Cubic Ra2LuSbO6 from first principles

The starting structure is a guess, made by putting other elements into another crystal's structure, with its cell estimated from like compounds, by learned potentials and a fit to DFT's volumes.

How was it computed?
Structure relaxed by HSE06 in our DFT code. Relaxed separately: the machine-learned potential PET-MAD-S 1.6, r2SCAN+rVV10 (our DFT code) and PBEsol (our DFT code).

Computing times, on virtual CPUs of a shared AMD EPYC server
Method | k-points | One run
HSE06 (our DFT code) | 6×6×6 | 73 s on 8 CPUs
HSE06 (VASP) | 2×2×2 | not given
PBEsol (our DFT code) | 6×6×6 | 30 s on 1 CPU
r2SCAN (our DFT code) | 6×6×6 | 37 s on 1 CPU
r2SCAN+rVV10 (our DFT code) | 6×6×6 | 24 s on 1 CPU
PET-MAD-S 1.6 | n/a | under 1 s on 1 CPU
One run is the wall time to compute the 10-atom cell from scratch, at fixed geometry with those k-points, plus any analysis of its bands, orbitals and charges, which differs between methods. Semilocal runs correct the energies, forces and stresses of HSE06 (VASP) for a coarse k-mesh, and a single run's time leaves them out.

What does the calculation predict?
Property | Method and value
Formation energy (eV/atom) | HSE06 gives −2.666, r2SCAN+rVV10 gives −2.965, PBEsol gives −2.689
Mean static permittivity | PBEsol gives 20.1
Bulk modulus (GPa) | PET-MAD-S 1.6 gives 121, PBEsol gives 143
Long-wavelength refractive index | PBEsol gives 2.13
Shear modulus (GPa) | PET-MAD-S 1.6 gives 86, PBEsol gives 89

What is known of its stability?
At 0 K, PBEsol finds no imaginary vibration at the zone centre.

Where are the atoms?
The crystal is cubic (Fm-3m). Its primitive cell in POSCAR format:
Ra2LuSbO6
1.0
0 4.2218 4.2218
4.2218 0 4.2218
4.2218 4.2218 0
O Sb Lu Ra
6 1 1 2
Direct
0.737 0.263 0.263
0.263 0.737 0.737
0.263 0.737 0.263
0.737 0.263 0.737
0.263 0.263 0.737
0.737 0.737 0.263
0.5 0.5 0.5
0 0 0
0.25 0.25 0.25
0.75 0.75 0.75

Lu has 6 O at 2.22 Å; Sb has 6 O at 2.00 Å.